Relaxed structures from a DFT study of the gas-phase reaction Hf(CH3)2Cp2 + Si(OH)(OSiH3)3 → Hf(CH3)Cp2(OH) + Si(CH3)(OSiH3)3; second reactant: a molecular model of a lone silanol, surface modeled: silica

They can include metastable forms and fragments. Learned potentials proposed many of the starting structures.

A free molecule (11 C, 14 H, 1 Hf and 1 O atoms, singlet), relaxed in ωB97X-D3(BJ):
27
pbc="F F F"
Hf 0.375 -0.052 0.11
C -0.007 0.052 2.338
H 0.318 -0.882 2.831
H -1.065 0.208 2.613
H 0.572 0.874 2.792
C -1.736 -1.306 -0.45
H -2.69 -0.784 -0.377
C -0.906 -1.38 -1.601
H -1.109 -0.923 -2.568
C 0.23 -2.156 -1.271
H 1.065 -2.379 -1.935
C 0.101 -2.566 0.082
H 0.82 -3.163 0.645
C -1.117 -2.049 0.583
H -1.501 -2.182 1.592
C 0.864 2.416 0.314
H 1.506 2.722 1.139
C -0.552 2.292 0.359
H -1.185 2.505 1.22
C -0.989 1.825 -0.9
H -2.021 1.63 -1.189
C 0.16 1.644 -1.723
H 0.163 1.303 -2.758
C 1.297 2.037 -0.974
H 2.332 1.982 -1.307
O 2.322 -0.408 0.177
H 2.753 -1.26 0.258

The products' complex (12 C, 26 H, 1 Hf, 4 O and 4 Si atoms, singlet), relaxed in ωB97X-D3(BJ):
47
pbc="F F F"
Hf -1.757 -0.383 0.905
C -2.06 -0.894 3.087
H -3.104 -1.11 3.375
H -1.715 -0.059 3.721
H -1.46 -1.78 3.361
C 0.609 0.655 -2.525
H 0.616 -0.096 -3.33
H -0.275 0.488 -1.894
H 0.525 1.651 -2.984
C -1.118 -2.165 -0.774
H -0.184 -2.031 -1.318
C -2.385 -1.665 -1.159
H -2.605 -1.117 -2.075
C -3.325 -2.036 -0.157
H -4.392 -1.818 -0.166
C -2.633 -2.756 0.844
H -3.068 -3.169 1.752
C -1.267 -2.824 0.47
H -0.47 -3.29 1.05
C -2.665 1.477 -0.515
H -2.679 1.367 -1.599
C -3.716 1.123 0.378
H -4.67 0.678 0.099
C -3.305 1.458 1.687
H -3.877 1.298 2.599
C -2.004 2.023 1.607
H -1.395 2.351 2.45
C -1.62 2.053 0.248
H -0.66 2.397 -0.135
O 0.21 -0.097 0.958
H 0.853 -0.772 0.725
Si 2.147 0.548 -1.518
O 2.291 -0.947 -0.845
Si 3.604 -1.928 -0.67
H 3.264 -2.931 0.368
H 3.908 -2.617 -1.949
H 4.787 -1.141 -0.238
O 2.2 1.701 -0.376
Si 2.354 1.862 1.256
H 3.462 2.834 1.468
H 1.13 2.433 1.857
H 2.746 0.583 1.894
O 3.462 0.747 -2.474
Si 4.761 1.753 -2.378
H 5.762 1.291 -3.371
H 5.356 1.708 -1.018
H 4.359 3.148 -2.691

The reactants' complex (12 C, 26 H, 1 Hf, 4 O and 4 Si atoms, singlet), relaxed in ωB97X-D3(BJ):
47
pbc="F F F"
Hf 1.989 -0.145 -0.267
C 0.689 -1.914 -0.869
H -0.157 -2.248 -0.244
H 1.476 -2.676 -0.689
H 0.403 -2.034 -1.927
C 3.964 -1.175 -0.669
H 4.069 -1.427 -1.739
H 4.055 -2.117 -0.101
H 4.838 -0.555 -0.401
C 2.941 -0.513 2.039
H 3.937 -0.941 2.126
C 2.638 0.866 1.912
H 3.362 1.681 1.906
C 1.225 0.998 1.825
H 0.675 1.932 1.727
C 0.662 -0.297 1.871
H -0.398 -0.538 1.82
C 1.724 -1.232 1.995
H 1.618 -2.315 2.039
C 3.054 1.546 -1.798
H 4.139 1.639 -1.777
C 2.14 2.246 -0.978
H 2.397 2.992 -0.226
C 0.827 1.803 -1.3
H -0.103 2.141 -0.843
C 0.938 0.849 -2.343
H 0.108 0.34 -2.827
C 2.31 0.676 -2.638
H 2.726 -0.012 -3.372
O -1.914 -0.286 -1.252
H -1.04 -0.689 -1.127
Si -2.743 0.179 0.063
O -2.713 -0.951 1.234
Si -3.123 -2.538 1.369
H -4.14 -2.687 2.437
H -3.669 -3.037 0.081
H -1.908 -3.311 1.729
O -2.109 1.529 0.704
Si -2.31 2.44 2.056
H -2.043 1.627 3.269
H -3.69 2.983 2.112
H -1.336 3.557 1.983
O -4.266 0.452 -0.41
Si -5.111 0.317 -1.816
H -6.508 0.726 -1.533
H -4.532 1.205 -2.855
H -5.091 -1.088 -2.294
